Relaxed point defects in Ti9SnO20 (C2/m)

Each is one defect in a periodic cell, named by the atoms that it adds and removes. Nearby atoms may have rearranged, and its site needn't be the most stable one. Unless it was free, the lattice is the bulk crystal's, which may come from another functional.

Mo in place of one Ti atom (MoO60Sn3Ti26, charge +1, atomic moments summing to 1 μB), loosely relaxed in r2SCAN:
90
Lattice="0.5487 -6.5214 -7.1676 -6.2471 3.2607 -7.1813 7.3444 3.2607 -7.1539" pbc="T T T"
O 2.361 -0.009 -19.728
Sn 1.353 -0.003 -17.947
O 2.742 -1.306 -17.194
O 2.74 1.3 -17.191
O 0.768 3.251 -16.817
Mo 3.976 -0.004 -16.368
O 0.387 0.003 -16.136
Ti -1.546 0.001 -15.854
O -1.493 -1.979 -15.784
O 5.349 -1.301 -15.782
Ti -0.174 3.26 -15.041
O 3.074 -0.003 -14.798
O 1.104 4.521 -14.352
O 1.104 -1.977 -14.35
Ti 0.934 0.003 -14.281
O 1.106 1.975 -14.346
O 5.97 -3.266 -13.942
O -0.849 -0.002 -13.928
Ti 2.395 -3.247 -13.642
Ti 2.398 3.258 -13.62
O -1.172 -3.258 -13.338
O 5.613 0.002 -13.332
O -1.17 3.26 -13.346
Ti -3.075 -3.252 -12.918
O 3.688 -1.98 -12.919
O -3.1 -1.276 -12.922
O -3.103 1.278 -12.922
O 3.687 1.976 -12.913
Ti 3.752 0.001 -12.764
O 1.814 -0.004 -12.563
Ti 4.979 -3.265 -12.258
Ti -1.889 -0.001 -12.156
O 1.433 -3.26 -11.88
O 1.442 3.259 -11.877
Ti -0.5 -3.259 -11.462
O 6.24 -1.944 -11.522
O -0.551 -1.309 -11.522
Ti 6.396 -0.003 -11.47
O -0.546 1.313 -11.524
Ti -0.472 3.254 -11.463
O -0.562 5.209 -11.532
O -2.413 -3.262 -11.094
O 4.395 -0.003 -11.063
O -2.411 3.262 -11.096
Sn 0.822 -0.003 -10.763
O 4.059 -3.258 -10.44
O -2.736 0.005 -10.432
O 4.056 3.254 -10.434
Ti 2.1 -3.263 -10.078
O 2.199 -5.209 -10.005
O 2.201 -1.312 -10.011
Ti -4.647 0.04 -10.04
O 2.201 1.304 -10.008
O -4.597 1.952 -10.011
Ti 2.126 3.218 -10.043
O 0.214 3.267 -9.651
O 0.213 -3.26 -9.649
Ti -3.299 3.292 -9.315
Ti 3.463 -0.04 -9.224
O -0.151 0.014 -8.968
O -1.997 -1.965 -8.626
O 4.754 -1.283 -8.596
Ti -2.065 0.038 -8.556
O 4.757 1.262 -8.605
O -2.04 1.996 -8.614
Ti 4.72 3.205 -8.582
O 2.823 -3.261 -8.193
O -3.968 -0.012 -8.197
O 2.825 3.264 -8.189
Ti -0.755 -3.266 -7.862
Ti -0.742 3.26 -7.854
O 2.476 0.002 -7.582
O -4.316 3.263 -7.603
O 0.563 -4.537 -7.174
O 0.565 -1.984 -7.174
Ti 0.54 -0.007 -7.166
O 0.55 2.001 -7.18
O -1.368 0 -6.77
Ti 1.868 -3.249 -6.524
O -3.649 1.267 -5.763
O 3.139 1.993 -5.751
Ti 3.201 0.006 -5.728
O 1.27 0.004 -5.382
Ti -2.407 0.003 -5.011
O 0.907 -3.261 -4.705
O -1.094 -1.317 -4.36
O -1.102 1.306 -4.355
Sn 0.281 0.001 -3.602
O -0.701 -0.012 -1.814
Ti 0.039 0.014 -0.042

Mo in place of one Ti atom (MoO60Sn3Ti26, charge -2, atomic moments summing to 1.9 μB), loosely relaxed in r2SCAN:
90
Lattice="0.5487 -6.5214 -7.1676 -6.2471 3.2607 -7.1813 7.3444 3.2607 -7.1539" pbc="T T T"
O 2.368 -0.027 -19.695
Sn 1.366 -0.006 -17.921
O 2.734 -1.316 -17.162
O 2.736 1.307 -17.168
O 0.76 3.262 -16.797
Ti 4.05 -0.015 -16.476
O 0.385 0.003 -16.135
O -1.499 -1.986 -15.777
O 5.237 -1.33 -15.78
Ti -1.535 -0.02 -15.722
Ti -0.19 3.245 -15.041
O 3.018 -0.004 -14.738
Ti 7.88 -3.257 -14.309
O 1.095 -1.984 -14.34
Ti 1.124 -0.002 -14.344
O 1.099 1.982 -14.328
O 1.09 4.521 -14.331
O 5.973 -3.249 -13.914
O -0.834 0.003 -13.929
Ti 2.397 -3.259 -13.652
Ti 2.384 3.275 -13.644
O -1.174 -3.268 -13.338
O 5.606 -0.007 -13.277
O -1.171 3.254 -13.324
Ti -3.064 -3.236 -12.935
O 3.69 -1.983 -12.908
O -3.097 -1.276 -12.903
Ti 3.731 0.026 -12.898
O -3.099 1.285 -12.91
O 3.691 1.99 -12.91
O 1.799 -0.006 -12.53
Ti 4.935 -3.239 -12.179
Ti -1.858 0.019 -12.212
O 1.45 -3.267 -11.888
O 1.436 3.256 -11.865
Ti -0.465 -3.247 -11.471
O 6.251 -1.948 -11.497
O -0.554 -1.309 -11.516
O -0.55 1.311 -11.505
Ti -0.494 3.265 -11.459
O -0.552 5.211 -11.518
Ti 6.289 0.014 -11.429
O -2.402 -3.268 -11.085
O 4.373 0.005 -11.056
O -2.412 3.264 -11.086
Sn 0.82 -0.005 -10.748
O 4.064 -3.259 -10.425
O -2.746 0.015 -10.441
O 4.053 3.24 -10.424
Ti 2.141 -3.27 -10.066
Ti -4.66 -0.019 -10.071
Ti 2.13 3.257 -10.056
O 2.198 -5.211 -9.985
O 2.195 -1.314 -9.991
O 2.189 1.303 -9.988
O -4.604 1.954 -10.014
O 0.23 -3.259 -9.686
O 0.208 3.262 -9.641
Ti 3.481 -0.01 -9.264
Ti -3.314 3.234 -9.286
O -0.169 -0.01 -8.967
O -2.118 -1.942 -8.629
O 4.75 -1.284 -8.588
Ti -2.092 -0.014 -8.577
O 4.755 1.26 -8.582
O -2.037 1.993 -8.613
Ti 4.708 3.245 -8.563
O 2.819 -3.254 -8.184
O -3.992 0.025 -8.196
O 2.808 3.245 -8.184
Mo -0.742 -3.264 -7.884
Ti -0.742 3.26 -7.874
O 2.483 0.012 -7.57
O -4.307 3.235 -7.584
Ti 0.543 0.004 -7.164
O 0.548 1.998 -7.174
O 0.625 -4.582 -7.129
O 0.609 -1.939 -7.135
O -1.376 0 -6.764
Ti 1.83 -3.252 -6.469
Ti 3.187 0.011 -5.739
O -3.652 1.269 -5.741
O 3.152 1.997 -5.742
O 1.265 0.026 -5.362
Ti -2.407 0.021 -5.034
O 0.879 -3.258 -4.694
O -1.094 -1.307 -4.342
O -1.102 1.308 -4.348
Sn 0.272 0.006 -3.582
O -0.714 0.007 -1.798

Mo in place of one Ti atom (MoO60Sn3Ti26, charge -1, atomic moments summing to 2.8 μB), loosely relaxed in r2SCAN:
90
Lattice="0.5487 -6.5214 -7.1676 -6.2471 3.2607 -7.1813 7.3444 3.2607 -7.1539" pbc="T T T"
Ti 1.646 0.001 -21.497
O 2.371 -0.027 -19.693
Sn 1.366 -0.005 -17.914
O 2.734 -1.318 -17.16
O 2.733 1.308 -17.164
O 0.752 3.26 -16.8
Ti 4.053 -0.01 -16.475
O 0.38 -0.001 -16.129
O -1.499 -1.985 -15.769
O 5.244 -1.332 -15.781
Ti -1.538 -0.014 -15.72
Ti -0.191 3.251 -15.04
O 3.015 -0.002 -14.737
O 1.096 -1.988 -14.342
Ti 1.13 0 -14.341
O 1.096 1.983 -14.334
O 1.091 4.522 -14.332
O 5.972 -3.262 -13.91
O -0.835 0.002 -13.93
Ti 2.397 -3.257 -13.649
Ti 2.389 3.271 -13.637
O -1.173 -3.263 -13.337
O 5.599 -0.006 -13.286
O -1.173 3.263 -13.329
Ti -3.064 -3.239 -12.923
O 3.688 -1.99 -12.905
O -3.099 -1.275 -12.906
Ti 3.741 0.019 -12.889
O -3.099 1.282 -12.915
O 3.685 1.992 -12.908
O 1.795 -0.006 -12.536
Ti 4.952 -3.248 -12.195
Ti -1.852 0.014 -12.211
O 1.448 -3.262 -11.881
O 1.433 3.257 -11.866
Ti -0.467 -3.249 -11.487
O 6.247 -1.951 -11.498
O -0.555 -1.304 -11.519
O -0.554 1.316 -11.508
Ti -0.495 3.264 -11.463
O -0.553 5.209 -11.512
Ti 6.296 0.007 -11.426
O -2.409 -3.268 -11.087
O 4.371 0.002 -11.057
O -2.417 3.264 -11.084
Sn 0.813 -0.001 -10.752
O 4.063 -3.257 -10.422
O -2.752 0.018 -10.44
O 4.05 3.242 -10.424
Ti 2.162 -3.266 -10.062
Ti -4.652 -0.011 -10.065
Ti 2.143 3.258 -10.056
O 2.197 -5.215 -9.986
O 2.193 -1.307 -9.99
O 2.186 1.306 -9.991
O -4.606 1.955 -10.007
O 0.228 -3.258 -9.684
O 0.204 3.261 -9.64
Ti 3.474 -0.01 -9.269
Ti -3.317 3.245 -9.29
O -0.169 0.001 -8.963
O -2.11 -1.936 -8.633
O 4.749 -1.277 -8.583
Ti -2.088 -0.009 -8.576
O 4.754 1.264 -8.587
O -2.039 1.995 -8.607
Ti 4.708 3.24 -8.569
O 2.818 -3.26 -8.178
O -3.993 0.02 -8.19
O 2.807 3.243 -8.178
Mo -0.735 -3.264 -7.898
Ti -0.737 3.258 -7.889
O 2.481 0.018 -7.568
O -4.308 3.236 -7.582
Ti 0.554 0.005 -7.167
O 0.544 1.996 -7.168
O 0.615 -4.589 -7.127
O 0.602 -1.935 -7.136
O -1.383 -0.002 -6.764
Ti 1.822 -3.253 -6.465
Ti 3.184 0.01 -5.733
O -3.655 1.265 -5.744
O 3.146 1.993 -5.737
O 1.271 0.02 -5.36
Ti -2.389 0.012 -5.041
O 0.878 -3.255 -4.696
O -1.101 1.308 -4.351
O -1.098 -1.309 -4.345
Sn 0.269 0.004 -3.583
O -0.711 0.001 -1.794

W in place of one Ti atom (O60Sn3Ti26W, charge +2), loosely relaxed in r2SCAN:
90
Lattice="0.5487 -6.5214 -7.1676 -6.2471 3.2607 -7.1813 7.3444 3.2607 -7.1539" pbc="T T T"
O 2.358 -0.005 -19.705
Sn 1.355 -0.002 -17.934
O 2.77 -1.286 -17.141
O 2.768 1.282 -17.139
O 0.758 3.247 -16.812
W 4.105 0.003 -16.464
O 0.39 -0.001 -16.141
O -1.498 -1.982 -15.77
O 5.238 -1.283 -15.788
Ti -1.527 -0.008 -15.752
Ti -0.18 3.226 -15.023
O 3.049 -0.001 -14.786
O 1.1 -1.987 -14.335
Ti 1.043 0.004 -14.311
O 1.105 1.985 -14.335
O 1.088 4.526 -14.342
O 5.958 -3.264 -13.925
O -0.821 0.001 -13.936
Ti 2.42 -3.254 -13.658
Ti 2.411 3.264 -13.621
O -1.18 -3.255 -13.325
O 5.613 0.001 -13.344
O -1.176 3.256 -13.34
Ti -3.083 -3.269 -13.023
O 3.681 -1.988 -12.909
O -3.1 -1.278 -12.908
Ti 3.748 0.003 -12.884
O -3.103 1.272 -12.916
O 3.679 1.987 -12.907
O 1.814 -0.005 -12.554
Ti 4.932 -3.257 -12.163
Ti -1.847 0 -12.135
O 1.428 -3.264 -11.854
O 1.434 3.271 -11.861
Ti -0.435 -3.271 -11.501
O 6.239 -1.947 -11.51
O -0.558 -1.315 -11.516
Ti 6.343 -0.006 -11.455
O -0.551 1.313 -11.516
Ti -0.483 3.271 -11.468
O -0.56 5.21 -11.52
O 4.379 -0.008 -11.08
O -2.421 3.264 -11.086
O -2.442 -3.261 -11.037
Sn 0.822 -0.003 -10.758
O 4.047 -3.261 -10.418
O -2.742 0.011 -10.43
O 4.052 3.251 -10.42
O 2.182 -5.21 -9.988
Ti 2.12 -3.261 -10.01
O 2.186 -1.312 -9.991
Ti -4.664 0.058 -10.03
O 2.194 1.306 -9.998
O -4.609 1.953 -10.001
Ti 2.126 3.21 -10.05
O 0.185 -3.262 -9.63
O 0.207 3.27 -9.639
Ti -3.291 3.316 -9.366
Ti 3.489 -0.055 -9.308
O -0.176 -0.004 -8.971
O -2.106 -1.974 -8.635
O 4.749 -1.284 -8.595
Ti -2.076 0.115 -8.554
O 4.748 1.255 -8.598
O -2.053 2.007 -8.601
Ti 4.714 3.146 -8.576
O 2.816 -3.267 -8.17
O -3.983 0.006 -8.185
O 2.81 3.25 -8.178
Ti -0.722 3.284 -7.867
Ti -0.632 -3.267 -7.815
O 2.468 -0.002 -7.579
O -4.33 3.264 -7.588
O 0.546 -4.534 -7.164
O 0.55 -1.994 -7.167
Ti 0.541 0.022 -7.169
O 0.537 1.992 -7.169
Ti 7.298 3.225 -7.14
O -1.381 -0.004 -6.769
Ti 1.911 -3.26 -6.425
Ti 3.174 0.017 -5.779
O -3.653 1.275 -5.747
O 3.136 1.989 -5.738
O 1.257 -0.003 -5.376
Ti -2.401 -0.006 -5.013
O 0.895 -3.27 -4.692
O -1.105 -1.316 -4.351
O -1.113 1.312 -4.35
Sn 0.265 0.002 -3.588
O -0.727 0.008 -1.801

W in place of one Ti atom (O60Sn3Ti26W), loosely relaxed in r2SCAN:
90
Lattice="0.5487 -6.5214 -7.1676 -6.2471 3.2607 -7.1813 7.3444 3.2607 -7.1539" pbc="T T T"
O 2.361 -0.013 -19.705
Sn 1.357 -0.005 -17.924
O 2.751 -1.298 -17.145
O 2.748 1.29 -17.141
O 0.75 3.244 -16.807
W 4.065 -0.004 -16.379
O 0.365 0.004 -16.13
O -1.52 -1.969 -15.752
O 5.341 -1.374 -15.829
Ti -1.545 -0.006 -15.81
Ti -0.172 3.259 -15.045
O 3.092 -0.007 -14.78
O 1.109 -1.971 -14.351
Ti 0.965 -0.002 -14.279
O 1.111 1.972 -14.344
O 1.085 4.518 -14.327
O 5.955 -3.281 -13.919
O -0.842 0 -13.917
Ti 2.387 -3.252 -13.632
Ti 2.384 3.267 -13.613
O -1.178 -3.26 -13.323
O 5.588 -0.002 -13.316
O -1.18 3.257 -13.332
Ti -3.091 -3.237 -12.948
O 3.67 -1.982 -12.899
O -3.109 -1.28 -12.919
O -3.116 1.281 -12.921
O 3.675 1.98 -12.902
Ti 3.741 0.005 -12.788
O 1.799 -0.001 -12.548
Ti 4.949 -3.264 -12.205
Ti -1.921 0.009 -12.163
O 1.42 -3.259 -11.869
O 1.433 3.266 -11.863
Ti -0.489 -3.248 -11.48
O 6.234 -1.949 -11.51
O -0.566 -1.308 -11.51
Ti 6.367 -0.001 -11.472
O -0.56 1.315 -11.514
Ti -0.485 3.253 -11.465
O -0.57 5.21 -11.516
O -2.418 -3.258 -11.05
O 4.38 -0.007 -11.055
O -2.422 3.267 -11.083
Sn 0.801 -0.003 -10.751
O 4.045 -3.262 -10.425
O -2.759 0.025 -10.432
O 4.035 3.232 -10.429
O 2.186 -5.208 -9.993
Ti 2.093 -3.262 -10.039
O 2.185 -1.311 -10.006
Ti -4.651 0.031 -10.037
O 2.181 1.302 -9.994
O -4.614 1.954 -9.994
Ti 2.129 3.218 -10.035
O 0.201 -3.26 -9.638
O 0.201 3.276 -9.641
Ti -3.302 3.288 -9.323
Ti 3.466 -0.046 -9.239
O -0.162 0.032 -8.955
O -2.011 -1.891 -8.659
O 4.729 -1.292 -8.568
O 4.753 1.244 -8.606
O -2.04 2.016 -8.613
Ti 4.707 3.186 -8.551
Ti -2.083 0.059 -8.526
O 2.788 -3.255 -8.184
O -3.986 0.015 -8.184
O 2.81 3.245 -8.175
Ti -0.824 -3.264 -7.903
Ti -0.736 3.257 -7.863
O 2.466 0.006 -7.573
O -4.321 3.254 -7.583
Ti 0.547 -6.488 -7.183
Ti 0.535 -0.021 -7.163
O 0.539 2.006 -7.164
O 0.528 -4.551 -7.137
O 0.529 -1.97 -7.143
O -1.38 0.021 -6.751
Ti 1.804 -3.25 -6.527
Ti 3.182 0.004 -5.739
O -3.658 1.271 -5.745
O 3.129 1.989 -5.738
O 1.261 0.007 -5.366
Ti -2.42 0.012 -5
O 0.892 -3.267 -4.687
O -1.103 -1.318 -4.351
O -1.115 1.307 -4.334
Sn 0.267 0.002 -3.586
O -0.707 -0.034 -1.797

W in place of one Ti atom (O60Sn3Ti26W, charge +1, atomic moments summing to 0.9 μB), loosely relaxed in r2SCAN:
90
Lattice="0.5487 -6.5214 -7.1676 -6.2471 3.2607 -7.1813 7.3444 3.2607 -7.1539" pbc="T T T"
O 2.319 -0.012 -19.717
Sn 1.353 0.001 -17.897
O 2.744 -1.312 -17.173
O 2.751 1.3 -17.169
O 0.766 3.258 -16.806
Ti 4.011 -0.014 -16.427
O 0.38 -0.001 -16.118
O -1.506 -1.99 -15.761
O 5.314 -1.277 -15.754
Ti -1.528 -0.026 -15.705
Ti -0.198 3.224 -15.077
O 3.023 -0.007 -14.741
O 1.094 -1.99 -14.332
Ti 1.093 0.007 -14.319
O 1.102 1.992 -14.331
O 1.097 4.564 -14.34
O 6.031 -3.26 -13.893
O -0.826 0.001 -13.919
Ti 2.371 -3.252 -13.61
Ti 2.421 3.234 -13.624
O -1.171 -3.269 -13.323
O 5.631 -0.004 -13.312
O -1.163 3.255 -13.332
Ti -2.981 -3.251 -12.874
O 3.699 -1.99 -12.903
O -3.119 -1.281 -12.921
Ti 3.736 -0.022 -12.908
O -3.103 1.27 -12.918
O 3.694 1.99 -12.903
O 1.819 -0.003 -12.533
Ti -1.85 -0.011 -12.181
Ti 4.927 -3.264 -12.13
O 1.444 -3.264 -11.868
O 1.431 3.256 -11.873
O 6.243 -1.947 -11.49
O -0.548 -1.319 -11.512
Ti 6.315 0.001 -11.461
O -0.552 1.303 -11.511
Ti -0.501 3.252 -11.513
O -0.553 5.208 -11.506
Ti -0.429 -3.264 -11.437
O -2.413 -3.265 -11.095
O 4.383 0.003 -11.075
O -2.41 3.259 -11.097
Sn 0.825 -0.001 -10.752
O 4.061 -3.26 -10.41
O -2.734 -0.005 -10.431
O 4.063 3.264 -10.409
Ti 2.082 3.262 -10.066
O 2.202 -5.21 -10.003
Ti 2.153 -3.254 -9.99
O 2.201 -1.305 -9.995
Ti -4.664 -0.004 -10.044
O 2.197 1.318 -9.993
O -4.594 1.944 -10.018
O 0.219 -3.257 -9.632
O 0.204 3.263 -9.638
Ti -3.277 3.263 -9.381
Ti 3.495 0.009 -9.317
O -0.171 0.003 -8.973
O -2.046 -1.991 -8.602
O 4.752 -1.272 -8.589
Ti -2.086 0.023 -8.589
O 4.767 1.28 -8.585
O -2.051 1.989 -8.602
Ti 4.631 3.253 -8.614
O 2.811 -3.257 -8.175
O -3.984 0.003 -8.194
O 2.819 3.269 -8.181
Ti -0.774 -3.229 -7.883
Ti -0.726 3.255 -7.893
O 2.475 -0.002 -7.587
O -4.385 3.26 -7.619
W 0.555 -6.518 -7.173
O 0.55 -4.565 -7.166
O 0.545 -1.993 -7.174
Ti 0.548 -0.002 -7.183
O 0.554 1.99 -7.173
O -1.375 0.007 -6.763
Ti 1.848 -3.219 -6.428
Ti 3.179 0.029 -5.803
O -3.666 1.277 -5.751
O 3.154 1.989 -5.745
O 1.269 -0.001 -5.389
Ti -2.372 0.012 -5.061
O 0.883 -3.259 -4.7
O -1.103 -1.302 -4.338
O -1.095 1.31 -4.333
Sn 0.296 -0.004 -3.61
O -0.67 0.01 -1.79

Ta in place of one Ti atom (O60Sn3TaTi26, charge +1), loosely relaxed in r2SCAN:
90
Lattice="0.5487 -6.5214 -7.1676 -6.2471 3.2607 -7.1813 7.3444 3.2607 -7.1539" pbc="T T T"
O 2.358 -0.006 -19.71
Sn 1.343 -0.001 -17.94
O 2.722 -1.315 -17.17
O 2.721 1.311 -17.172
O 0.753 3.263 -16.811
Ta 4.056 0.001 -16.46
O 0.383 0.001 -16.136
O -1.495 -1.988 -15.775
Ti -1.532 -0.008 -15.752
O 5.313 -1.29 -15.75
Ti -0.188 3.249 -15.035
O 3.021 0.003 -14.741
O 1.095 -1.988 -14.341
Ti 1.044 0.005 -14.308
O 1.095 1.986 -14.336
O 1.097 4.525 -14.339
Ti 1.085 6.502 -14.332
O 5.971 -3.272 -13.92
O -0.831 -0.002 -13.934
Ti 2.399 -3.251 -13.65
Ti 2.399 3.26 -13.625
O -1.172 -3.259 -13.34
O 5.616 0.004 -13.324
O -1.176 3.258 -13.339
Ti -3.068 -3.263 -12.988
O 3.684 -1.985 -12.906
O -3.102 -1.273 -12.915
Ti 3.735 0.006 -12.88
O -3.104 1.272 -12.914
O 3.684 1.987 -12.9
O 1.804 -0.004 -12.538
Ti 4.928 -3.261 -12.175
Ti -1.855 -0.001 -12.145
O 1.434 -3.26 -11.864
O 1.433 3.254 -11.867
Ti -0.462 -3.265 -11.486
O 6.232 -1.945 -11.512
O -0.553 -1.312 -11.515
Ti 6.335 0 -11.46
O -0.553 1.309 -11.515
Ti -0.487 3.262 -11.468
O -0.566 5.205 -11.521
O -2.416 -3.262 -11.094
O 4.378 -0.002 -11.071
O -2.419 3.259 -11.087
Sn 0.82 -0.003 -10.749
O 4.055 -3.261 -10.422
O -2.742 -0.003 -10.429
O 4.053 3.264 -10.419
O 2.192 -5.211 -9.992
Ti 2.122 -3.263 -10.033
O 2.193 -1.313 -9.988
Ti -4.67 0.039 -10.044
O 2.196 1.307 -9.992
O -4.604 1.949 -10.005
Ti 2.126 3.224 -10.05
O 0.205 -3.262 -9.642
O 0.203 3.254 -9.643
Ti 3.494 -0.03 -9.302
Ti -3.293 3.288 -9.347
O -0.164 0.009 -8.965
O -2.029 -1.972 -8.596
O 4.752 -1.279 -8.592
O 4.748 1.267 -8.592
O -2.051 1.99 -8.604
Ti 4.72 3.209 -8.556
Ti -2.077 0.045 -8.547
O 2.818 -3.265 -8.174
O -3.981 -0.009 -8.186
O 2.815 3.262 -8.177
Ti -0.733 3.262 -7.875
Ti -0.673 -3.266 -7.833
O 2.472 -0.001 -7.575
O -4.323 3.262 -7.591
O 0.554 -4.534 -7.163
O 0.557 -1.989 -7.168
Ti 0.546 0.009 -7.169
O 0.549 1.992 -7.169
O -1.374 0.006 -6.76
Ti 1.887 -3.259 -6.453
Ti 3.178 0.011 -5.772
O -3.655 1.273 -5.755
O 3.135 1.989 -5.741
O 1.26 -0.002 -5.373
Ti -2.406 0.001 -5.008
O 0.889 -3.256 -4.698
O -1.105 -1.31 -4.349
O -1.103 1.312 -4.348
Sn 0.272 0.002 -3.586
O -0.714 -0.007 -1.801

Au in place of one Ti atom (AuO60Sn3Ti26, charge -1), loosely relaxed in r2SCAN:
90
Lattice="0.5487 -6.5214 -7.1676 -6.2471 3.2607 -7.1813 7.3444 3.2607 -7.1539" pbc="T T T"
O 2.443 -0.005 -19.683
Sn 1.37 0 -17.937
O 2.752 -1.304 -17.188
O 2.749 1.314 -17.174
O 0.758 3.244 -16.824
Ti 4.021 -0.002 -16.437
O 0.404 0.034 -16.145
O -1.383 -1.965 -15.839
O 5.291 -1.269 -15.769
Ti -1.536 -0.037 -15.762
Ti -0.199 3.249 -15.071
O 3.028 -0.001 -14.749
O 1.104 2.004 -14.353
O 1.109 4.511 -14.365
O 1.102 -1.98 -14.341
Ti 1.068 0.009 -14.337
O 5.503 -3.276 -13.935
O -0.813 0.003 -13.928
Ti 2.373 -3.256 -13.616
Ti 2.398 3.25 -13.601
O -1.178 3.273 -13.36
O -1.088 -3.267 -13.308
O 5.607 -0.009 -13.323
Ti -3.003 -3.262 -12.945
O -3.085 -1.272 -12.907
Ti 3.723 -0.03 -12.915
O -3.097 1.269 -12.914
O 3.695 1.981 -12.913
O 3.583 -1.963 -12.842
O 1.794 0.033 -12.551
Ti 4.942 -3.266 -12.21
Ti -1.849 -0.003 -12.187
O 1.441 3.256 -11.902
O 1.428 -3.276 -11.844
O -0.542 5.22 -11.555
O 6.253 -1.96 -11.546
O -0.543 -1.309 -11.507
Ti 6.325 0 -11.482
O -0.54 1.312 -11.518
Ti -0.5 3.252 -11.475
Ti -0.505 -3.271 -11.437
O -2.378 -3.263 -11.07
O 4.391 -0.007 -11.078
O -2.38 3.254 -11.128
Sn 0.828 -0.005 -10.758
O 4.04 -3.263 -10.389
O -2.734 -0.003 -10.439
O 4.031 3.253 -10.448
Ti 2.148 -3.265 -10.066
Ti 2.121 3.258 -10.053
O 2.202 -5.229 -9.963
O 2.198 -1.323 -10.002
Ti -4.66 -0.007 -10.039
O 2.199 1.301 -10.009
O -4.594 1.951 -9.977
O 0.225 3.269 -9.672
O 0.217 -3.266 -9.617
Ti 3.499 -0.013 -9.315
Ti -3.28 3.253 -9.311
O -0.137 -0.041 -8.967
O -1.921 1.954 -8.676
O -2.04 -1.991 -8.606
O 4.754 -1.277 -8.601
Ti -2.067 0.018 -8.579
O 4.744 1.263 -8.619
Ti 4.655 3.254 -8.577
O 2.835 -3.277 -8.158
O -3.952 0.005 -8.196
O 2.741 3.259 -8.206
Ti -0.746 -3.26 -7.906
Ti -0.726 3.251 -7.882
O 2.473 -0.008 -7.587
O -3.849 3.246 -7.584
O 0.546 -4.518 -7.154
O 0.553 -2.01 -7.168
Ti 0.559 -0.011 -7.173
O 0.554 1.975 -7.174
O -1.367 -0.009 -6.766
Ti 1.866 -3.249 -6.463
Ti 3.183 0.032 -5.765
O -3.634 1.258 -5.745
O 3.033 1.957 -5.67
O 1.251 -0.045 -5.374
Ti -2.394 -0.01 -5.033
O 0.898 -3.253 -4.696
O -1.091 -1.321 -4.341
O -1.094 1.292 -4.33
Sn 0.289 -0.008 -3.578
O -0.788 0 -1.835
Au 0.001 -0.004 -0.006

Au in place of one Ti atom (AuO60Sn3Ti26, charge +1), loosely relaxed in r2SCAN:
90
Lattice="0.5487 -6.5214 -7.1676 -6.2471 3.2607 -7.1813 7.3444 3.2607 -7.1539" pbc="T T T"
O 2.351 -0.011 -19.71
Sn 1.327 -0.008 -17.936
O 2.698 -1.316 -17.175
O 2.695 1.305 -17.173
O 0.763 3.248 -16.799
Au 4.007 -0.006 -16.46
O 0.369 -0.006 -16.13
O -1.501 -1.994 -15.758
Ti -1.543 -0.014 -15.77
O 5.344 -1.298 -15.729
Ti -0.182 3.26 -15.02
O 3.026 -0.011 -14.726
O 1.079 -2 -14.324
Ti 1.029 0.004 -14.315
O 1.087 1.986 -14.323
O 1.099 4.524 -14.335
O 5.963 -3.271 -13.917
O -0.828 -0.005 -13.924
Ti 2.383 -3.242 -13.625
Ti 2.39 3.247 -13.596
O -1.189 -3.269 -13.31
O 5.626 -0.002 -13.305
O -1.18 3.256 -13.33
Ti -3.091 -3.268 -12.975
O 3.679 -1.997 -12.89
O -3.102 -1.277 -12.915
Ti 3.764 0.004 -12.861
O -3.103 1.268 -12.906
O 3.685 1.987 -12.883
O 1.818 -0.006 -12.557
Ti 4.94 -3.271 -12.21
Ti -1.852 -0.012 -12.163
O 1.437 -3.269 -11.859
O 1.434 3.262 -11.854
O 6.225 -1.951 -11.505
O -0.546 -1.316 -11.517
O -0.548 1.304 -11.509
Ti -0.491 3.25 -11.45
O -0.571 5.196 -11.519
Ti -0.469 -3.269 -11.45
Ti 6.349 -0.006 -11.445
O -2.414 -3.266 -11.083
O 4.38 -0.007 -11.066
O -2.421 3.252 -11.081
Sn 0.828 -0.012 -10.759
O 4.058 -3.274 -10.41
O -2.739 -0.016 -10.422
O 4.048 3.269 -10.411
O 2.193 -5.218 -9.988
Ti 2.129 -3.269 -10.04
O 2.199 -1.318 -9.997
Ti -4.657 0.049 -10.021
O 2.193 1.301 -9.993
O -4.607 1.948 -9.994
Ti 2.126 3.198 -10.02
O 0.212 -3.265 -9.635
O 0.202 3.258 -9.633
Ti 3.499 -0.046 -9.274
Ti -3.286 3.285 -9.331
O -0.165 -0.008 -8.965
O -2.006 -1.978 -8.569
O 4.751 -1.284 -8.584
Ti -2.086 0.022 -8.561
O 4.749 1.262 -8.593
O -2.055 1.985 -8.594
Ti 4.702 3.213 -8.574
O 2.813 -3.265 -8.17
O -3.978 -0.022 -8.184
O 2.813 3.263 -8.173
Ti -0.697 -3.274 -7.835
Ti -0.744 3.243 -7.847
O 2.473 -0.008 -7.575
O -4.33 3.258 -7.588
O 0.554 -4.54 -7.155
O 0.556 -1.994 -7.159
Ti 0.542 -0.005 -7.168
O 0.545 1.984 -7.163
Ti 7.333 3.253 -7.159
O -1.373 -0.009 -6.758
Ti 1.88 -3.258 -6.454
Ti 3.178 0.007 -5.761
O -3.656 1.265 -5.756
O 3.129 1.982 -5.738
O 1.26 -0.011 -5.37
Ti -2.394 0.001 -5.019
O 0.894 -3.271 -4.684
O -1.104 -1.317 -4.336
O -1.101 1.308 -4.345
Sn 0.271 -0.001 -3.586
O -0.719 0.002 -1.799
